Relaxed structures: Zn0.5625Cd0.4375Te/MgTe on Zn0.1875Cd0.8125Te(110)

Each layer is strained to the substrate's lattice, and an alloy is one quasirandom cell.

Bulk Zn0.5625Cd0.4375Te, strained in its (110) plane (7 Cd, 16 Te and 9 Zn atoms), relaxed in r2SCAN+rVV10:
32
Lattice="9.1146 0 0 0 12.89 0 0 0 8.6929" pbc="T T T"
Te 6.941 4.98 1.093
Zn 0.032 6.48 1.127
Cd 4.514 6.467 1.134
Te 2.263 11.282 1.084
Zn 0.03 12.804 1.128
Zn 4.518 12.829 1.131
Te 2.16 4.856 1.184
Te 6.841 11.393 1.185
Te 4.435 1.659 3.176
Zn 2.214 3.185 3.244
Te 0.013 8.117 3.242
Zn 2.237 9.684 3.227
Zn 6.903 9.694 3.23
Te 0.109 1.517 3.264
Cd 6.882 3.153 3.251
Te 4.57 8.328 3.26
Te 2.172 4.838 5.332
Te 6.954 11.294 5.338
Te 6.943 4.963 5.433
Zn 0.04 6.487 5.39
Cd 4.52 6.464 5.387
Te 2.161 11.187 5.427
Zn 0.037 12.803 5.397
Cd 4.523 12.786 5.394
Te 0.003 1.393 7.606
Cd 2.228 3.155 7.616
Cd 6.898 3.164 7.621
Te 0.119 7.994 7.618
Te 4.437 8.206 7.607
Cd 6.896 9.646 7.638
Zn 2.216 9.678 7.625
Te 4.565 1.534 7.697

Bulk MgTe, strained in its (110) plane (MgTe), relaxed in r2SCAN+rVV10:
{"group": "Imm2", "cell": {"a": 4.557, "b": 4.565, "c": 6.445}, "sites": [["Mg", "2a", 0, 0, 0], ["Te", "2b", 0, 0.5, 0.25]]}

A superlattice of the two layers (14 Cd, 32 Mg, 64 Te and 18 Zn atoms), relaxed in r2SCAN:
128
Lattice="9.1146 0 0 0 12.89 0 0 0 35.6468" pbc="T T T"
Te 6.946 4.952 0.983
Cd 4.533 6.466 1.043
Te 2.166 4.865 1.094
Zn 0.022 6.485 1.089
Te 2.276 11.368 1.113
Te 6.846 11.411 1.098
Zn 0.025 12.868 1.095
Zn 4.536 12.881 1.086
Te 4.444 1.696 3.135
Te 0.1 1.547 3.247
Zn 2.208 3.211 3.184
Cd 6.884 3.195 3.198
Te 0.011 8.131 3.197
Te 4.567 8.332 3.172
Zn 2.239 9.703 3.207
Zn 6.901 9.714 3.162
Te 2.167 4.864 5.279
Cd 4.515 6.496 5.33
Te 6.946 11.304 5.282
Cd 4.52 12.809 5.347
Te 6.942 4.995 5.387
Zn 0.035 6.525 5.353
Te 2.164 11.198 5.412
Zn 0.033 12.81 5.364
Te 0 1.411 7.572
Cd 2.226 3.181 7.569
Cd 6.899 3.195 7.582
Te 0.115 8.023 7.584
Te 4.437 8.214 7.575
Zn 2.221 9.695 7.617
Cd 6.887 9.67 7.6
Te 4.564 1.558 7.655
Te 2.159 4.872 9.847
Te 6.945 4.995 9.766
Zn 0.034 6.505 9.783
Cd 4.516 6.489 9.812
Te 2.268 11.302 9.765
Zn 0.028 12.817 9.787
Zn 4.519 12.865 9.791
Te 6.835 11.409 9.853
Te 4.435 1.682 11.844
Te 0.104 1.524 11.929
Zn 2.205 3.199 11.915
Cd 6.881 3.177 11.941
Te 0.012 8.149 11.893
Zn 2.245 9.705 11.916
Zn 6.899 9.718 11.913
Te 4.57 8.339 11.955
Te 2.167 4.876 13.992
Zn 0.036 6.527 14.031
Te 6.944 11.311 14.034
Te 6.947 4.998 14.122
Cd 4.519 6.492 14.1
Te 2.175 11.197 14.127
Zn 0.037 12.816 14.071
Cd 4.52 12.82 14.074
Te 0.001 1.476 16.237
Te 0.113 8.022 16.249
Te 4.564 1.609 16.349
Cd 2.236 3.219 16.291
Cd 6.889 3.229 16.329
Zn 2.24 9.643 16.304
Cd 6.876 9.634 16.316
Te 4.447 8.144 16.395
Te 2.264 11.186 18.489
Te 2.271 4.829 18.625
Te 6.838 4.874 18.635
Mg 0.017 6.451 18.571
Mg 4.534 6.451 18.608
Te 6.833 11.269 18.635
Mg 0.013 12.832 18.568
Mg 4.53 12.835 18.58
Te 0.001 1.582 20.83
Mg 2.277 9.647 20.828
Te 4.55 1.574 20.852
Mg 2.278 3.189 20.873
Mg 6.831 3.19 20.857
Te 0 8.044 20.861
Te 4.553 8.042 20.892
Mg 6.833 9.641 20.889
Te 2.275 4.807 23.144
Te 6.836 4.803 23.135
Mg 4.556 6.412 23.147
Mg 9.113 6.419 23.133
Te 2.275 11.263 23.106
Mg 0 12.875 23.121
Mg 4.555 12.87 23.14
Te 6.837 11.268 23.152
Te 0.001 1.586 25.407
Te 4.556 1.589 25.418
Mg 2.277 3.197 25.419
Mg 6.838 3.194 25.409
Te 0.001 8.034 25.411
Te 4.556 8.043 25.404
Mg 6.839 9.647 25.417
Mg 2.275 9.651 25.388
Te 2.278 4.814 27.689
Te 6.838 4.817 27.673
Mg 0.003 6.427 27.693
Mg 4.557 6.421 27.667
Te 2.277 11.253 27.673
Te 6.839 11.258 27.692
Mg 0.002 12.867 27.686
Mg 4.556 12.864 27.694
Mg 6.838 3.2 29.94
Te 4.558 8.031 29.934
Mg 2.278 9.639 29.949
Te 0.003 1.595 29.959
Te 4.559 1.591 29.969
Mg 2.281 3.202 29.963
Te 0.003 8.022 29.985
Mg 6.841 9.635 29.958
Te 6.84 4.794 32.222
Mg 4.56 6.408 32.198
Te 2.275 11.27 32.211
Te 6.846 11.262 32.219
Mg 0.001 12.872 32.234
Mg 4.563 12.865 32.245
Te 2.28 4.793 32.254
Mg 0.003 6.416 32.274
Te 4.558 8.119 34.388
Mg 2.267 3.163 34.522
Mg 6.856 3.168 34.492
Mg 2.267 9.69 34.506
Mg 6.86 9.69 34.522
Te 0.004 1.522 34.565
Te 4.562 1.547 34.559
Te 0.012 8.036 34.563
